Relaxed crystal structures

Ag10Te4Br3 (Cmcm), relaxed in r2SCAN:
{"group": "Cmcm", "cell": {"a": 15.499, "b": 15.782, "c": 13.817}, "sites": [["Ag", "4c", 0, 0.13, 0.25], ["Ag", "4c", 0, 0.3579, 0.25], ["Ag", "8g", 0.0912, 0.529, 0.25], ["Ag", "16h", 0.0972, 0.2326, 0.6035], ["Ag", "16h", 0.0976, 0.4201, 0.0742], ["Ag", "16h", 0.1083, 0.2408, 0.1322], ["Ag", "16h", 0.142, 0.0459, 0.1458], ["Te", "8f", 0, 0.1197, 0.0483], ["Te", "8f", 0, 0.3842, 0.5906], ["Te", "8g", 0.0917, 0.8905, 0.25], ["Te", "8g", 0.179, 0.3698, 0.25], ["Br", "8d", 0.25, 0.25, 0], ["Br", "8e", 0.2511, 0, 0], ["Br", "8g", 0.2314, 0.6337, 0.25]]}

AgBr (Cmcm), relaxed in r2SCAN:
{"group": "Cmcm", "cell": {"a": 3.891, "b": 11.687, "c": 4.085}, "sites": [["Ag", "4c", 0, 0.0968, 0.25], ["Br", "4c", 0, 0.3646, 0.25]]}

AgBr (Pm-3m), relaxed in r2SCAN:
{"group": "Pm-3m", "cell": {"a": 3.566}, "sites": [["Ag", "1a", 0, 0, 0], ["Br", "1b", 0.5, 0.5, 0.5]]}

AgBr (P63/mmc), relaxed in r2SCAN:
{"group": "P6_3/mmc", "cell": {"a": 3.89, "c": 7.409}, "sites": [["Br", "2a", 0, 0, 0], ["Ag", "2c", "1/3", "2/3", 0.25]]}

AgBr (Cmmm), relaxed in r2SCAN:
{"group": "Cmmm", "cell": {"a": 4.104, "b": 17.825, "c": 3.946}, "sites": [["Ag", "2c", 0.5, 0, 0.5], ["Ag", "4i", 0, 0.169, 0], ["Br", "2a", 0, 0, 0], ["Br", "4j", 0, 0.3377, 0.5]]}

AgBr (P63/mmc), relaxed in r2SCAN:
{"group": "P6_3/mmc", "cell": {"a": 4.199, "c": 6.392}, "sites": [["Ag", "2a", 0, 0, 0], ["Br", "2c", "1/3", "2/3", 0.25]]}
